Relaxed structures from a DFT study of a free-standing (110) film of 6 cation layers cut from tetragonal (P42/nmc) Hf0.5Zr0.5O2; indexed on a 3.6 × 3.6 × 5.2 Å cell, Hf and Zr in alternate planes, with 2 NH3 taken up on each face per 26 Å² cell

They can include metastable forms, forms that only their symmetry keeps from distorting, and reference structures, such as a clean host or a free molecule. Many lattices were held, and may come from another functional. Learned potentials proposed many of the starting structures, and made any amorphous part.

A film (12 H, 6 Hf, 4 N, 24 O and 6 Zr atoms), relaxed in r2SCAN+rVV10:
52
Lattice="5.0625 0 0 0 5.1806 0 0 0 31.8" pbc="T T F"
H 2.69 4.409 7.012
H 3.64 0.606 7.125
H 4.301 4.256 7.333
H 1.3 1.819 7.461
N 3.483 4.844 7.473
H 0.459 0.448 7.725
N 0.948 1.197 8.179
O 3.438 2.155 8.471
H 2.682 2.779 8.486
O 1.258 3.832 8.541
Zr 2.358 0.182 9.573
Hf 0.044 2.712 9.622
O 3.709 3.871 10.634
O 1.321 1.618 10.796
O 3.818 1.245 10.872
O 1.242 4.214 10.994
Zr 5.01 0.151 12.113
Hf 2.574 2.755 12.067
O 3.783 4.205 13.29
O 1.238 1.133 13.361
O 3.761 1.662 13.396
O 1.305 3.673 13.443
Zr 2.508 0.07 14.62
Hf 0.012 2.652 14.65
O 3.794 1.09 15.901
O 1.263 1.606 15.901
O 3.794 3.689 15.9
O 1.263 4.206 15.901
Zr 0.017 0.07 17.182
Hf 2.515 2.652 17.151
O 1.286 1.133 18.442
O 3.826 1.66 18.406
O 1.22 3.673 18.358
O 3.805 4.204 18.511
Zr 2.577 0.149 19.689
Hf 5.015 2.753 19.734
O 1.284 4.211 20.808
O 3.769 1.242 20.93
O 1.205 1.616 21.006
O 3.879 3.867 21.167
Zr 0.167 0.179 22.228
Hf 2.482 2.708 22.18
O 4.151 2.15 23.33
H 4.908 2.775 23.314
O 1.267 3.827 23.261
N 1.579 1.193 23.622
H 2.068 0.442 24.074
H 1.227 1.813 24.341
N 4.106 4.839 24.329
H 3.289 4.25 24.47
H 3.948 0.601 24.677
H 4.9 4.405 24.788

A film (12 H, 6 Hf, 4 N, 24 O and 6 Zr atoms), relaxed in r2SCAN+rVV10:
52
Lattice="5.0625 0 0 0 5.1806 0 0 0 32.1" pbc="T T F"
H 1.889 0.135 7.004
H 4.411 2.47 7.097
H 1.328 1.557 7.711
N 1.421 0.546 7.801
H 3.886 1.028 7.791
H 0.508 0.084 7.925
N 3.958 2.04 7.892
H 3.03 2.478 8.015
O 1.531 3.273 8.841
O 4.076 4.489 8.863
Zr 2.335 4.893 9.826
Hf 4.871 2.862 9.87
O 1.056 1.315 10.728
O 3.588 1.304 10.736
O 1.028 3.89 11.267
O 3.557 3.865 11.271
Zr 4.834 0.208 12.165
Hf 2.31 2.389 12.154
O 1.657 0.667 13.121
O 4.164 1.934 13.152
O 1.662 3.246 13.896
O 4.219 4.523 13.923
Hf 4.872 2.769 14.882
Zr 2.333 5.009 14.869
O 3.607 1.248 15.841
O 1.075 1.37 15.836
O 3.606 3.817 16.263
O 1.076 3.94 16.258
Zr 4.865 0.178 17.231
Hf 2.341 2.418 17.218
O 1.688 0.664 18.177
O 4.194 1.941 18.203
O 1.634 3.254 18.948
O 4.188 4.52 18.979
Hf 4.842 2.799 19.945
Zr 2.304 4.98 19.935
O 1.027 1.323 20.829
O 3.561 1.298 20.833
O 1.058 3.884 21.363
O 3.589 3.873 21.372
Hf 2.341 2.326 22.23
Zr 4.867 0.295 22.274
O 1.547 0.698 23.236
O 4.063 1.914 23.259
H 0.5 2.709 24.086
N 1.428 3.147 24.208
H 3.041 5.103 24.174
H 1.356 4.158 24.311
N 3.954 4.641 24.298
H 3.861 3.63 24.386
H 1.883 2.715 25.002
H 4.421 5.051 25.096
